Relaxed point defects in YNb2O5N (P1)

Each is one defect in a periodic cell, named by the atoms that it adds and removes. Nearby atoms may have rearranged, and its site needn't be the most stable one. Unless it was free, the lattice is the bulk crystal's, which may come from another functional.

Nb in place of one O atom (N16Nb33O79Y16, charge -1), loosely relaxed in r2SCAN:
144
Lattice="-0.1206 -11.3003 0.0096 10.4336 -5.6861 0.0119 0.0152 0.0048 14.8895" pbc="T T T"
Y 10.368 -11.385 0.04
Y 5.152 -5.763 0.035
Y 7.652 -8.717 0.065
O 4.137 -9.577 1.128
O 9.305 -15.227 1.167
O 3.57 -12.542 1.164
O 6.779 -10.52 1.224
O 1.418 -10.377 1.176
O 9.444 -9.559 1.248
O 1.62 -4.857 1.217
O 6.834 -4.875 1.211
O 4.218 -3.936 1.193
O 0.999 -1.832 1.215
O 6.115 -13.208 1.268
O 8.812 -12.498 1.256
O 6.143 -7.579 1.311
O 0.908 -7.516 1.266
O 3.6 -6.87 1.25
O 8.866 -6.855 1.285
Nb 2.181 -11.72 2.284
Nb 9.898 -13.991 2.417
Nb 4.643 -8.354 2.445
Nb 4.793 -2.676 2.441
Nb 7.431 -11.797 2.512
Nb 9.996 -8.261 2.473
Nb 2.226 -6.149 2.541
Nb 7.466 -6.107 2.556
N 8.245 -13.555 3.469
O 5.67 -12.205 3.5
N 3.038 -7.859 3.492
N 8.351 -7.901 3.533
O 0.453 -6.474 3.539
N 3.162 -2.202 3.517
N 3.219 -10.551 3.556
O 5.733 -6.515 3.571
O 0.673 -0.88 3.558
N 8.268 -10.741 3.85
O 0.42 -9.284 3.792
O 5.722 -9.289 3.83
N 3.167 -5.055 3.786
N 8.438 -5.085 3.781
O 0.489 -3.665 3.806
O 5.779 -3.697 3.768
Nb 7.427 -14.666 4.818
Nb 4.797 -11.04 4.768
Nb 2.241 -3.438 4.848
Nb 2.342 -12.033 4.894
Nb 9.928 -11.17 4.938
Nb 2.132 -9.024 4.877
Nb 7.469 -8.94 4.873
Nb 4.766 -5.527 4.938
Nb 10.048 -16.645 5.034
O 0.977 -4.797 6.04
O 6.246 -4.753 6.017
O 8.804 -15.297 6.121
O 6.779 -13.352 6.062
O 4.065 -12.405 6.105
O 6.154 -10.309 6.108
O 3.422 -9.869 6.128
O 8.862 -9.683 6.093
O 6.864 -7.662 6.126
O 4.179 -6.824 6.121
O 3.661 -4.108 6.113
O 9.362 -12.414 6.173
O 1.548 -7.754 6.166
O 9.613 -6.635 6.263
O 1.643 -2.131 6.282
Y 5.216 -2.879 7.282
Y 10.276 -14.196 7.447
Y 7.594 -11.543 7.386
Y 5.125 -8.583 7.36
Y 10.36 -8.564 7.426
Y 2.426 -5.95 7.41
Y 7.718 -5.905 7.382
Y 2.494 -11.64 7.742
O 3.403 -7.744 8.613
O 8.537 -13.348 8.669
N 5.936 -12.454 8.694
O 8.636 -7.704 8.655
N 6.016 -6.847 8.684
O 3.536 -2.148 8.679
O 9.038 -16.085 8.823
O 9.094 -10.446 8.812
N 1.289 -9.787 8.752
N 6.512 -9.722 8.82
N 0.787 -6.864 8.781
N 1.321 -4.12 8.776
N 6.543 -4.087 8.767
O 3.884 -10.41 8.908
O 3.852 -4.883 8.864
N 0.856 -1.242 8.874
Nb 7.841 -14.659 9.777
Nb 0.154 -11.147 9.841
Nb 2.667 -8.971 9.778
Nb 7.942 -8.994 9.787
Nb 0.226 -5.508 9.808
Nb 5.488 -5.54 9.78
Nb 2.726 -3.401 9.797
Nb 5.485 -11.171 9.854
O 9.588 -14.957 11.092
O 1.848 -10.816 11.085
O 7.15 -10.835 11.095
O 4.385 -9.296 11.127
O 9.658 -9.315 11.106
O 1.907 -5.172 11.087
O 7.177 -5.192 11.057
O 4.461 -3.695 11.098
O 7.041 -13.648 11.316
O 1.878 -7.979 11.329
O 7.12 -7.991 11.331
O 1.946 -2.367 11.342
O 4.475 -12.166 11.374
O 9.73 -12.16 11.411
O 4.541 -6.519 11.374
O 9.774 -6.519 11.41
Nb 5.324 -13.999 12.342
Nb 0.135 -8.296 12.34
Nb 2.781 -11.817 12.41
Nb 5.398 -8.334 12.362
Nb 2.856 -6.167 12.405
Nb 8.061 -6.187 12.411
Nb 0.207 -2.655 12.359
Nb 8.043 -11.823 12.459
O 3.883 -13.292 13.512
O 9.13 -13.296 13.546
O 6.543 -12.555 13.524
O 3.962 -7.619 13.539
O 1.361 -6.877 13.522
O 6.602 -6.902 13.544
O 1.405 -1.214 13.499
O 3.341 -10.55 13.625
O 0.711 -9.572 13.564
O 5.998 -9.595 13.598
O 9.199 -7.63 13.561
O 3.405 -4.903 13.63
O 8.619 -4.901 13.612
O 6.019 -3.955 13.584
O 0.782 -3.921 13.6
O 8.595 -10.555 13.674
Y 7.574 -14.39 14.895
Y 5.135 -11.377 14.878
Y 2.401 -8.684 14.861
Y 10.36 -5.741 14.853
Y 2.498 -3.091 14.879

Nb in place of one O atom (N16Nb33O79Y16, charge -3), loosely relaxed in r2SCAN:
144
Lattice="-0.1206 -11.3003 0.0096 10.4336 -5.6861 0.0119 0.0152 0.0048 14.8895" pbc="T T T"
Y 7.625 -14.388 0.077
Y 10.304 -11.451 0.051
Y 10.409 -5.749 0.058
O 4.213 -9.53 0.991
O 6.827 -10.59 1.144
O 1.602 -4.864 1.15
O 1.565 -10.459 1.173
O 9.423 -9.613 1.22
O 8.862 -6.985 1.213
O 3.632 -6.82 1.201
O 6.868 -4.934 1.153
O 4.241 -3.868 1.236
O 1.044 -1.928 1.161
O 9.351 -15.275 1.349
O 8.775 -12.575 1.314
O 3.606 -12.448 1.271
O 6.193 -7.637 1.293
O 0.894 -7.525 1.283
O 6.147 -13.241 1.359
Nb 4.629 -8.42 2.446
Nb 10.114 -8.312 2.385
Nb 7.362 -6.282 2.428
Nb 4.667 -13.901 2.525
Nb 2.305 -11.612 2.522
Nb 2.251 -6.092 2.496
Nb 9.979 -13.989 2.569
Nb 7.376 -11.746 2.568
N 2.913 -7.877 3.249
O 0.591 -0.759 3.261
N 3.336 -10.374 3.53
O 5.592 -6.605 3.501
N 8.337 -13.438 3.61
O 5.663 -12.068 3.553
O 5.944 -9.31 3.623
O 0.509 -6.453 3.578
N 3.122 -2.083 3.575
N 8.676 -7.653 3.727
N 8.366 -10.606 3.777
N 3.21 -4.993 3.758
N 7.828 -5.026 3.837
O 0.606 -3.628 3.779
O 5.661 -3.551 3.948
O 0.244 -9.485 3.98
Nb 9.61 -5.703 4.425
Nb 7.516 -8.87 4.747
Nb 2.348 -3.337 4.842
Nb 7.508 -14.597 4.878
Nb 9.932 -11.106 4.937
Nb 4.816 -5.49 4.891
Nb 4.63 -11.007 5.01
Nb 2.791 -8.736 4.993
O 3.987 -6.991 5.857
O 8.968 -15.303 6.041
O 2.78 -10.532 5.998
O 1.046 -4.775 5.976
O 6.158 -10.272 6.061
Nb 0.702 -10.131 6.111
O 8.923 -9.592 6.053
O 6.929 -7.604 6.083
O 6.223 -4.789 6.114
O 4.324 -12.51 6.192
O 3.644 -4.192 6.164
O 1.771 -2.124 6.193
O 6.908 -13.382 6.267
O 9.344 -12.251 6.284
O 1.398 -7.992 6.269
O 9.833 -6.441 6.292
Y 5.271 -8.496 7.333
Y 5.295 -2.957 7.262
Y 0.013 -2.86 7.319
Y 7.493 -11.499 7.441
Y 2.446 -6.006 7.393
Y 7.766 -5.906 7.408
Y 10.036 -13.867 7.651
Y 2.72 -11.928 7.658
N 1.148 -9.954 8.31
O 3.419 -7.849 8.356
O 8.75 -7.724 8.63
N 5.788 -12.356 8.7
N 6.049 -6.811 8.673
N 1.275 -4.268 8.693
O 3.668 -2.396 8.674
O 9.088 -10.54 8.832
O 3.789 -10.364 8.845
N 6.555 -9.675 8.812
N 6.521 -4.076 8.839
O 8.986 -16.142 8.89
O 8.389 -13.246 8.93
O 3.761 -5.009 8.939
N 1.012 -7.077 9.049
N 1.138 -1.528 9.014
Nb 2.335 -8.901 9.494
Nb 0.236 -11.309 9.699
Nb 5.378 -11.043 9.842
Nb 8.01 -9.003 9.786
Nb 0.227 -5.574 9.82
Nb 5.443 -5.527 9.781
Nb 2.58 -3.383 9.786
Nb 7.833 -14.759 9.893
O 1.785 -10.776 10.962
O 9.634 -15.028 11.104
O 7.151 -10.843 11.08
O 9.755 -9.382 11.057
O 4.464 -9.251 11.063
O 7.125 -5.172 11.128
O 1.87 -5.137 11.091
O 4.414 -3.654 11.106
O 7.172 -7.997 11.301
O 9.759 -6.558 11.315
O 7.031 -13.671 11.391
O 9.741 -12.198 11.421
O 4.456 -12.127 11.376
O 1.884 -8.043 11.361
O 4.535 -6.499 11.375
O 1.995 -2.368 11.424
Nb 2.746 -11.76 12.347
Nb 0.164 -8.338 12.345
Nb 5.404 -8.322 12.325
Nb 5.289 -13.984 12.355
Nb 8.013 -11.854 12.432
Nb 2.84 -6.188 12.393
Nb 8.113 -6.185 12.407
Nb 0.222 -2.668 12.366
O 3.875 -13.206 13.537
O 9.199 -7.665 13.507
O 3.964 -7.605 13.519
O 1.367 -6.878 13.53
O 6.631 -6.891 13.524
O 1.372 -1.163 13.468
O 9.147 -13.305 13.565
O 6.548 -12.544 13.558
O 8.61 -10.575 13.626
O 3.31 -10.504 13.557
O 0.708 -9.569 13.636
O 5.997 -9.602 13.556
O 3.404 -4.903 13.603
O 0.785 -3.919 13.608
O 6.009 -3.906 13.627
O 8.677 -4.927 13.652
Y 5.104 -11.369 14.846
Y 7.692 -8.764 14.891
Y 2.416 -8.667 14.882
Y 5.171 -5.742 14.87
Y 2.536 -3.083 14.865

Nb in place of one O atom (N16Nb33O79Y16, charge +2, atomic moments summing to 0.9 μB), loosely relaxed in r2SCAN:
144
Lattice="-0.1206 -11.3003 0.0096 10.4336 -5.6861 0.0119 0.0152 0.0048 14.8895" pbc="T T T"
O 4.135 -9.579 1.12
O 9.283 -15.242 1.189
O 3.585 -12.54 1.203
O 6.764 -10.537 1.219
O 1.412 -10.385 1.19
O 9.397 -9.606 1.239
O 6.815 -4.912 1.187
O 1.598 -4.843 1.223
O 4.207 -3.922 1.224
O 6.134 -13.251 1.329
O 8.819 -12.507 1.27
O 6.168 -7.606 1.34
O 0.931 -7.515 1.274
O 3.61 -6.878 1.278
O 8.85 -6.911 1.258
O 1.007 -1.842 1.273
Nb 2.214 -11.689 2.291
Nb 9.909 -13.976 2.377
Nb 10.016 -8.34 2.424
Nb 7.432 -11.776 2.497
Nb 4.658 -8.394 2.455
Nb 7.423 -6.181 2.454
Nb 2.238 -6.114 2.507
Nb 4.78 -2.666 2.459
N 8.317 -13.515 3.541
O 5.687 -12.195 3.523
N 3.279 -10.542 3.544
N 3.066 -7.85 3.517
N 8.478 -7.823 3.61
O 0.507 -6.48 3.564
O 5.734 -6.53 3.569
N 3.108 -2.156 3.601
O 0.718 -0.779 3.607
N 8.296 -5.044 3.734
N 8.274 -10.711 3.836
O 0.365 -9.301 3.802
O 5.782 -9.291 3.816
N 3.211 -5.044 3.775
O 0.541 -3.67 3.768
O 5.781 -3.639 3.8
Nb 7.422 -14.583 4.825
Nb 4.854 -11.036 4.798
Nb 2.084 -8.961 4.781
Nb 9.88 -5.488 4.81
Nb 2.289 -3.508 4.834
Nb 9.913 -11.189 4.929
Nb 7.51 -8.888 4.877
Nb 2.361 -11.89 4.96
Nb 4.819 -5.549 4.97
O 8.966 -15.287 5.984
O 1.003 -4.793 6.001
O 6.292 -4.768 6.019
O 6.803 -13.343 6.118
O 4.123 -12.419 6.084
O 6.115 -10.278 6.137
O 3.206 -10.06 6.074
O 8.88 -9.663 6.076
O 6.841 -7.653 6.133
O 4.162 -6.85 6.106
O 3.686 -4.129 6.12
O 9.367 -12.381 6.212
O 1.486 -7.852 6.171
O 9.529 -6.672 6.193
O 1.695 -2.112 6.197
Y 5.221 -2.893 7.327
Y 7.588 -11.513 7.435
Y 5.141 -8.566 7.432
Y 10.395 -8.57 7.415
Y 2.424 -5.962 7.428
Y 7.697 -5.93 7.449
Y 10.221 -14.166 7.54
Y 2.573 -11.648 7.79
O 3.408 -7.708 8.607
O 8.675 -7.698 8.646
O 8.508 -13.317 8.715
N 5.9 -12.433 8.71
N 1.296 -9.796 8.723
N 6.035 -6.87 8.735
O 3.545 -2.17 8.693
O 9.06 -16.033 8.776
O 9.117 -10.432 8.806
N 6.552 -9.726 8.827
N 0.818 -6.893 8.826
N 1.331 -4.143 8.759
N 6.554 -4.106 8.778
N 0.868 -1.242 8.83
O 3.922 -10.321 8.876
O 3.864 -4.883 8.857
Nb 7.829 -14.659 9.811
Nb 0.154 -11.158 9.812
Nb 7.965 -8.97 9.797
Nb 2.635 -8.927 9.761
Nb 0.221 -5.513 9.816
Nb 5.478 -5.539 9.804
Nb 2.718 -3.416 9.808
Nb 5.477 -11.14 9.871
O 9.577 -14.971 11.088
O 1.836 -10.817 11.059
O 7.142 -10.83 11.106
O 4.353 -9.274 11.121
O 9.658 -9.327 11.104
O 1.896 -5.158 11.09
O 7.17 -5.179 11.068
O 4.452 -3.698 11.103
O 7.03 -13.642 11.332
O 1.869 -7.974 11.343
O 7.121 -7.989 11.339
O 1.943 -2.357 11.338
O 4.465 -12.154 11.381
O 9.726 -12.167 11.415
O 4.53 -6.51 11.386
O 9.768 -6.524 11.387
Nb 5.306 -13.996 12.348
Nb 0.125 -8.312 12.34
Nb 5.387 -8.331 12.35
Nb 2.765 -11.807 12.394
Nb 8.034 -11.832 12.448
Nb 2.839 -6.165 12.405
Nb 8.063 -6.191 12.406
Nb 0.207 -2.658 12.351
O 3.89 -13.267 13.531
O 6.554 -12.576 13.549
O 1.365 -6.893 13.53
O 1.413 -1.229 13.518
O 9.142 -13.293 13.561
O 3.324 -10.546 13.621
O 0.703 -9.587 13.568
O 5.973 -9.607 13.583
O 3.973 -7.597 13.554
O 9.209 -7.624 13.554
O 6.609 -6.916 13.554
O 3.381 -4.898 13.64
O 8.615 -4.906 13.617
O 5.996 -3.96 13.586
O 0.773 -3.923 13.602
O 8.586 -10.561 13.668
Y 5.12 -11.387 14.839
Y 2.409 -8.693 14.829
Y 10.357 -5.748 14.833
Y 2.495 -3.081 14.849
Y 7.565 -14.399 14.864
Y 10.371 -11.399 14.885
Y 7.659 -8.736 14.884
Y 5.135 -5.768 14.877

Nb in place of one O atom (N16Nb33O79Y16, charge +4, atomic moments summing to 0.8 μB), loosely relaxed in r2SCAN:
144
Lattice="-0.1206 -11.3003 0.0096 10.4336 -5.6861 0.0119 0.0152 0.0048 14.8895" pbc="T T T"
O 4.135 -9.589 1.144
O 9.271 -15.253 1.222
O 3.594 -12.547 1.241
O 6.767 -10.555 1.202
O 1.411 -10.395 1.192
O 9.387 -9.602 1.239
O 1.602 -4.861 1.213
O 6.795 -4.917 1.167
O 4.206 -3.925 1.221
O 8.838 -12.519 1.275
O 0.949 -7.53 1.297
O 3.618 -6.897 1.29
O 8.845 -6.934 1.259
O 1.025 -1.864 1.289
O 6.149 -13.27 1.373
O 6.182 -7.637 1.351
Nb 2.214 -11.682 2.288
Nb 9.909 -13.987 2.394
Nb 10.045 -8.35 2.411
Nb 7.372 -6.208 2.377
Nb 7.456 -11.764 2.475
Nb 4.67 -8.411 2.475
Nb 2.224 -6.138 2.458
Nb 4.79 -2.69 2.465
N 3.076 -7.852 3.549
N 8.354 -13.479 3.572
O 5.739 -12.197 3.558
N 3.281 -10.571 3.574
O 5.715 -6.57 3.564
O 0.539 -6.537 3.592
O 0.733 -0.783 3.613
N 8.631 -7.659 3.739
N 3.249 -5.028 3.723
N 8.106 -5.024 3.729
O 0.561 -3.734 3.709
N 3.135 -2.138 3.684
N 8.298 -10.645 3.797
O 0.321 -9.41 3.827
O 5.835 -9.302 3.792
O 5.764 -3.621 3.838
Nb 2.029 -8.925 4.743
Nb 9.67 -5.642 4.662
Nb 7.431 -14.546 4.85
Nb 4.886 -11.065 4.798
Nb 2.306 -3.654 4.794
Nb 9.889 -11.205 4.902
Nb 7.549 -8.837 4.869
Nb 2.342 -11.92 4.98
Nb 4.867 -5.556 4.985
O 8.96 -15.346 5.914
O 1.004 -4.79 5.974
O 6.294 -4.77 6.044
O 6.78 -13.328 6.147
O 4.124 -12.37 6.124
O 2.894 -10.175 6.078
O 6.056 -10.243 6.141
O 8.878 -9.657 6.063
O 6.863 -7.637 6.131
O 4.178 -6.852 6.1
O 3.677 -4.154 6.124
O 1.681 -2.112 6.073
O 9.345 -12.373 6.206
O 1.469 -7.834 6.15
O 9.542 -6.643 6.218
Y 10.408 -8.574 7.413
Y 2.431 -5.968 7.444
Y 5.219 -2.903 7.357
Y 10.198 -14.166 7.535
Y 7.57 -11.496 7.453
Y 5.183 -8.515 7.489
Y 7.722 -5.907 7.484
Y 2.649 -11.64 7.879
O 3.426 -7.671 8.603
O 8.711 -7.684 8.647
O 8.5 -13.294 8.717
N 5.863 -12.407 8.721
N 1.297 -9.786 8.716
N 1.337 -4.163 8.746
O 3.547 -2.203 8.701
O 9.075 -15.999 8.765
O 9.134 -10.419 8.789
N 6.587 -9.722 8.826
N 0.833 -6.927 8.843
N 6.086 -6.865 8.776
N 6.563 -4.094 8.794
N 0.89 -1.23 8.792
O 3.951 -10.242 8.866
O 3.879 -4.887 8.86
Nb 2.609 -8.879 9.748
Nb 7.836 -14.638 9.825
Nb 0.16 -11.161 9.794
Nb 7.986 -8.944 9.804
Nb 0.211 -5.528 9.806
Nb 5.488 -5.528 9.822
Nb 2.713 -3.441 9.818
Nb 5.482 -11.103 9.885
O 1.838 -10.814 11.04
O 9.571 -14.973 11.092
O 7.146 -10.813 11.112
O 4.333 -9.251 11.122
O 9.665 -9.329 11.096
O 1.882 -5.157 11.085
O 7.17 -5.157 11.083
O 4.451 -3.697 11.112
O 7.03 -13.622 11.337
O 7.128 -7.981 11.347
O 1.947 -2.35 11.333
O 9.723 -12.17 11.414
O 4.465 -12.138 11.384
O 1.863 -7.965 11.358
O 4.525 -6.501 11.391
O 9.769 -6.522 11.373
Nb 5.305 -13.985 12.346
Nb 0.119 -8.317 12.344
Nb 5.385 -8.325 12.344
Nb 0.212 -2.655 12.342
Nb 2.761 -11.795 12.382
Nb 8.029 -11.831 12.44
Nb 2.826 -6.168 12.397
Nb 8.067 -6.185 12.402
O 3.9 -13.245 13.54
O 9.222 -7.612 13.55
O 1.37 -6.901 13.543
O 1.422 -1.232 13.522
O 9.152 -13.283 13.57
O 6.564 -12.578 13.565
O 3.317 -10.54 13.622
O 0.699 -9.593 13.572
O 5.961 -9.609 13.577
O 3.979 -7.581 13.561
O 6.616 -6.915 13.559
O 3.366 -4.891 13.631
O 8.615 -4.902 13.625
O 5.99 -3.951 13.588
O 0.771 -3.92 13.599
O 8.588 -10.558 13.662
Y 7.571 -14.392 14.846
Y 5.107 -11.39 14.821
Y 2.419 -8.705 14.808
Y 7.669 -8.748 14.842
Y 5.108 -5.764 14.828
Y 10.354 -5.752 14.812
Y 2.506 -3.075 14.816
Y 10.362 -11.404 14.852

Nb in place of one O atom (N16Nb33O79Y16, charge +6, atomic moments summing to 0.6 μB), loosely relaxed in r2SCAN:
144
Lattice="-0.1206 -11.3003 0.0096 10.4336 -5.6861 0.0119 0.0152 0.0048 14.8895" pbc="T T T"
O 1.383 -10.341 1.115
O 3.629 -12.522 1.234
O 6.752 -10.514 1.2
O 9.421 -9.542 1.232
O 3.617 -6.941 1.218
O 1.608 -4.874 1.212
O 6.796 -4.875 1.177
O 4.223 -3.93 1.207
O 9.272 -15.22 1.261
O 8.825 -12.507 1.324
O 4.029 -9.712 1.314
O 0.946 -7.572 1.31
O 6.194 -7.603 1.315
O 8.864 -6.888 1.268
O 1.102 -1.789 1.342
O 6.179 -13.256 1.363
Nb 2.248 -11.581 2.127
Nb 4.709 -8.354 2.409
Nb 10.067 -8.304 2.424
Nb 2.182 -6.229 2.369
Nb 7.411 -6.14 2.391
Nb 4.859 -2.716 2.428
Nb 9.901 -13.998 2.492
Nb 7.387 -11.762 2.453
O 5.598 -12.093 3.536
N 3.1 -7.903 3.52
O 5.76 -6.549 3.547
O 0.508 -6.554 3.553
N 3.083 -2.352 3.566
O 0.766 -0.799 3.618
N 8.387 -13.387 3.678
N 8.658 -7.619 3.728
N 3.242 -5.174 3.696
N 8.174 -4.959 3.731
O 0.486 -3.774 3.718
N 3.011 -10.789 3.795
N 8.191 -10.621 3.784
O 5.743 -9.259 3.838
O 5.769 -3.613 3.839
O 0.391 -9.434 3.878
Nb 9.735 -5.568 4.702
Nb 2.327 -12.43 4.848
Nb 9.753 -11.313 4.839
Nb 2.203 -8.963 4.811
Nb 7.635 -8.821 4.849
Nb 2.206 -4.02 4.798
Nb 7.434 -14.517 4.918
Nb 4.967 -10.885 4.912
Nb 4.917 -5.551 4.989
O 3.731 -9.576 5.94
O 1.015 -5.06 5.929
O 8.935 -15.307 5.961
O 3.934 -12.217 6.022
O 9.021 -9.635 5.957
O 6.333 -4.771 6.044
O 6.306 -10.387 6.114
O 6.871 -7.698 6.137
O 4.221 -6.776 6.145
O 3.692 -4.121 6.06
O 1.598 -2.293 6.092
O 6.656 -13.332 6.157
O 9.276 -12.409 6.231
O 1.5 -7.92 6.195
O 9.553 -6.611 6.22
Y 10.217 -14.188 7.549
Y 10.345 -8.597 7.502
Y 5.172 -8.537 7.46
Y 2.459 -6.022 7.502
Y 7.725 -5.92 7.502
Y 5.187 -2.972 7.451
Y 7.596 -11.591 7.57
Y 2.527 -11.568 7.809
O 3.47 -7.674 8.641
O 3.478 -2.12 8.639
N 1.292 -9.808 8.701
O 8.673 -7.691 8.679
N 1.352 -4.197 8.724
O 9.077 -16.018 8.785
O 8.544 -13.308 8.768
N 5.838 -12.453 8.756
O 9.155 -10.411 8.787
O 3.895 -10.275 8.849
N 6.567 -9.759 8.819
N 6.063 -6.852 8.772
O 3.921 -4.779 8.795
N 6.59 -4.107 8.79
N 0.883 -1.247 8.828
N 0.889 -6.984 8.921
Nb 0.145 -11.164 9.82
Nb 7.948 -8.972 9.82
Nb 2.576 -8.857 9.755
Nb 0.231 -5.543 9.816
Nb 5.474 -5.522 9.816
Nb 2.688 -3.372 9.787
Nb 7.838 -14.652 9.856
Nb 5.421 -11.111 9.873
O 9.57 -14.98 11.104
O 1.819 -10.78 11.057
O 7.098 -10.802 11.114
O 9.647 -9.339 11.105
O 4.312 -9.238 11.103
O 1.872 -5.126 11.081
O 7.153 -5.148 11.078
O 4.412 -3.648 11.083
O 7.024 -13.618 11.346
O 7.115 -7.971 11.34
O 1.929 -2.329 11.335
O 9.705 -12.161 11.406
O 4.444 -12.119 11.403
O 1.865 -7.95 11.386
O 4.514 -6.478 11.387
O 9.761 -6.524 11.38
Nb 5.286 -13.974 12.338
Nb 0.111 -8.293 12.34
Nb 5.367 -8.312 12.321
Nb 0.2 -2.659 12.339
Nb 2.739 -11.777 12.392
Nb 8.011 -11.811 12.426
Nb 8.052 -6.176 12.389
Nb 2.815 -6.14 12.394
O 3.895 -13.227 13.549
O 3.979 -7.56 13.543
O 6.617 -6.904 13.545
O 1.419 -1.227 13.538
O 9.161 -13.244 13.58
O 6.563 -12.568 13.559
O 3.311 -10.521 13.637
O 0.685 -9.573 13.563
O 5.941 -9.576 13.585
O 9.223 -7.589 13.553
O 1.369 -6.876 13.556
O 3.369 -4.867 13.625
O 8.598 -4.88 13.609
O 0.759 -3.912 13.61
O 5.988 -3.934 13.578
O 8.568 -10.541 13.657
Y 7.604 -14.376 14.822
Y 5.119 -11.364 14.775
Y 2.418 -8.675 14.757
Y 7.685 -8.723 14.822
Y 5.128 -5.737 14.793
Y 10.314 -5.73 14.768
Y 2.502 -3.076 14.804
Y 10.319 -11.402 14.851

Nb in place of one O atom (N16Nb33O79Y16, charge -2, atomic moments summing to 0.9 μB), loosely relaxed in r2SCAN:
144
Lattice="-0.1206 -11.3003 0.0096 10.4336 -5.6861 0.0119 0.0152 0.0048 14.8895" pbc="T T T"
Y 10.303 -11.452 0.043
Y 7.625 -14.376 0.066
Y 10.412 -5.745 0.053
O 4.22 -9.522 0.993
O 6.858 -4.921 1.15
O 6.822 -10.581 1.151
O 1.568 -10.463 1.18
O 9.414 -9.61 1.211
O 8.866 -6.97 1.228
O 3.635 -6.813 1.208
O 1.591 -4.859 1.158
O 4.238 -3.867 1.235
O 1.039 -1.93 1.164
O 9.349 -15.269 1.34
O 8.775 -12.569 1.315
O 3.607 -12.446 1.281
O 6.196 -7.621 1.293
O 0.9 -7.526 1.29
O 6.151 -13.236 1.362
Nb 4.638 -8.417 2.449
Nb 10.113 -8.324 2.375
Nb 7.36 -6.26 2.406
Nb 4.674 -13.903 2.519
Nb 2.309 -11.606 2.529
Nb 2.257 -6.083 2.49
Nb 9.979 -13.989 2.56
Nb 7.38 -11.738 2.565
N 2.925 -7.876 3.254
O 0.595 -0.766 3.272
N 3.345 -10.366 3.528
O 5.6 -6.596 3.498
N 8.338 -13.438 3.61
O 5.675 -12.066 3.562
O 5.956 -9.292 3.638
O 0.52 -6.463 3.582
N 3.141 -2.074 3.591
N 8.665 -7.663 3.722
N 8.385 -10.608 3.772
N 3.208 -4.989 3.759
N 7.839 -5.03 3.828
O 0.609 -3.625 3.773
O 5.665 -3.556 3.94
O 0.24 -9.491 3.966
Nb 9.623 -5.703 4.429
Nb 7.537 -8.879 4.756
Nb 2.341 -3.323 4.84
Nb 7.508 -14.592 4.873
Nb 9.942 -11.126 4.938
Nb 4.813 -5.493 4.894
Nb 4.629 -11.032 5.015
Nb 2.801 -8.738 4.995
O 3.995 -6.993 5.849
O 8.983 -15.296 6.015
O 2.756 -10.557 5.973
O 1.038 -4.774 5.979
O 6.152 -10.291 6.061
Nb 0.701 -10.111 6.102
O 8.915 -9.606 6.057
O 6.932 -7.621 6.085
O 6.218 -4.807 6.109
O 3.646 -4.185 6.149
O 4.325 -12.51 6.212
O 1.767 -2.124 6.194
O 6.9 -13.397 6.266
O 9.34 -12.265 6.28
O 1.391 -7.992 6.257
O 9.829 -6.44 6.286
Y 5.272 -8.512 7.338
Y 5.288 -2.966 7.275
Y 0.008 -2.864 7.326
Y 7.491 -11.509 7.444
Y 2.446 -5.999 7.393
Y 7.761 -5.916 7.415
Y 10.041 -13.871 7.669
Y 2.711 -11.918 7.667
N 1.154 -9.953 8.327
O 3.413 -7.849 8.341
O 8.743 -7.729 8.632
N 5.786 -12.366 8.708
N 6.045 -6.821 8.677
N 1.279 -4.264 8.698
O 3.658 -2.388 8.678
O 9.092 -10.545 8.835
O 3.802 -10.354 8.828
N 6.558 -9.686 8.811
N 6.528 -4.089 8.835
O 8.99 -16.134 8.881
O 8.381 -13.253 8.926
O 3.767 -5.005 8.934
N 1.015 -7.072 9.048
N 1.113 -1.51 9.004
Nb 2.348 -8.894 9.496
Nb 0.223 -11.306 9.717
Nb 5.377 -11.048 9.843
Nb 8.007 -9.007 9.788
Nb 0.23 -5.571 9.825
Nb 5.445 -5.533 9.783
Nb 2.588 -3.389 9.793
Nb 7.828 -14.76 9.898
O 1.801 -10.767 10.951
O 9.64 -15.026 11.1
O 7.145 -10.843 11.083
O 9.752 -9.383 11.062
O 4.444 -9.247 11.058
O 7.128 -5.177 11.128
O 1.87 -5.138 11.095
O 4.413 -3.656 11.108
O 7.167 -8.002 11.303
O 9.76 -6.557 11.325
O 7.028 -13.671 11.392
O 9.738 -12.198 11.42
O 4.448 -12.126 11.377
O 1.882 -8.04 11.357
O 4.535 -6.5 11.378
O 1.986 -2.367 11.418
Nb 2.74 -11.757 12.347
Nb 0.164 -8.337 12.346
Nb 5.399 -8.326 12.316
Nb 5.285 -13.982 12.357
Nb 8.012 -11.852 12.432
Nb 2.839 -6.189 12.395
Nb 8.108 -6.184 12.418
Nb 0.219 -2.672 12.369
O 3.874 -13.203 13.539
O 9.202 -7.658 13.517
O 3.966 -7.602 13.521
O 1.368 -6.882 13.532
O 6.63 -6.895 13.526
O 1.378 -1.167 13.47
O 9.151 -13.301 13.567
O 6.55 -12.545 13.561
O 8.607 -10.571 13.625
O 3.309 -10.503 13.555
O 0.71 -9.572 13.633
O 5.992 -9.604 13.551
O 3.398 -4.9 13.604
O 0.785 -3.921 13.61
O 6.006 -3.906 13.624
O 8.674 -4.921 13.653
Y 5.101 -11.367 14.844
Y 7.682 -8.763 14.88
Y 2.419 -8.667 14.881
Y 5.161 -5.74 14.856
Y 2.534 -3.08 14.863
